Relaxed point defects in YTi4N6 (C2/m)

Each is one defect in a periodic cell, named by the atoms that it adds and removes. Nearby atoms may have rearranged, and its site needn't be the most stable one. Unless it was free, the lattice is the bulk crystal's, which may come from another functional.

One N vacancy (N35Ti24Y6), relaxed in r2SCAN:
65
Lattice="-3.6672 0 9.8511 4.3125 -4.6943 9.759 8.625 0 19.518" pbc="T T T"
Y -0.759 0 2.264
N 1.707 -1.772 6.08
N -1.027 0 6.229
Ti 2.496 -3.031 7.153
Y 2.544 0 7.245
Ti -0.235 -1.48 7.441
N 3.337 -1.772 8.478
N 0.748 0 8.633
Ti 1.62 -1.597 9.737
N -3.652 0 9.852
N 2.564 -2.843 11.034
N -0.1 -1.793 11.042
N 2.627 0 11.08
Y 0.696 0 12.206
Ti 3.309 -1.478 12.299
N 4.27 -2.935 13.43
N 1.616 -1.761 13.443
N -1.197 0 13.354
N 4.249 0 13.563
Ti 2.493 -3.194 14.684
Ti 0.008 -1.644 14.698
Ti 4.977 -1.642 14.671
N 6.019 -2.923 15.839
N 0.734 0 15.803
N 0.713 -2.936 15.939
N 3.367 -1.76 15.924
N 6.178 0 16.01
Ti 6.808 -1.664 16.912
Ti 1.676 -1.479 17.069
Ti 4.077 -3.215 17.2
Y 4.286 0 17.162
N 7.65 -2.923 18.237
N 2.42 -2.842 18.334
N 5.085 -1.793 18.325
N 2.355 0 18.288
Ti 5.932 -3.098 19.496
Ti 0.658 -2.775 19.61
Ti 3.364 -1.598 19.63
N 4.236 0 20.734
N 4.212 -2.902 20.801
N 6.876 -1.852 20.793
N 1.646 -1.771 20.89
Ti 5.22 -1.48 21.926
Ti 7.622 -3.217 22.058
Y 2.441 0 22.123
Ti 2.486 -3.03 22.216
N 6.01 0 23.137
N 5.929 -2.934 23.202
N 8.583 -1.76 23.189
N 3.277 -1.772 23.288
Ti 9.289 -3.053 24.43
Ti 6.805 -1.502 24.443
Ti 4.32 -3.051 24.457
N 7.679 -2.935 25.683
N 5.026 -1.759 25.698
Ti 5.988 -3.216 26.828
Y 5.744 0 27.105
N 9.397 -2.903 28.084
N 6.733 -1.853 28.093
Ti 7.676 -3.097 29.389
Ti 4.971 -1.92 29.369
N 5.958 -2.924 30.649
Ti 9.533 -3.216 31.685
Ti 6.799 -1.665 31.975
N 7.59 -2.923 33.047
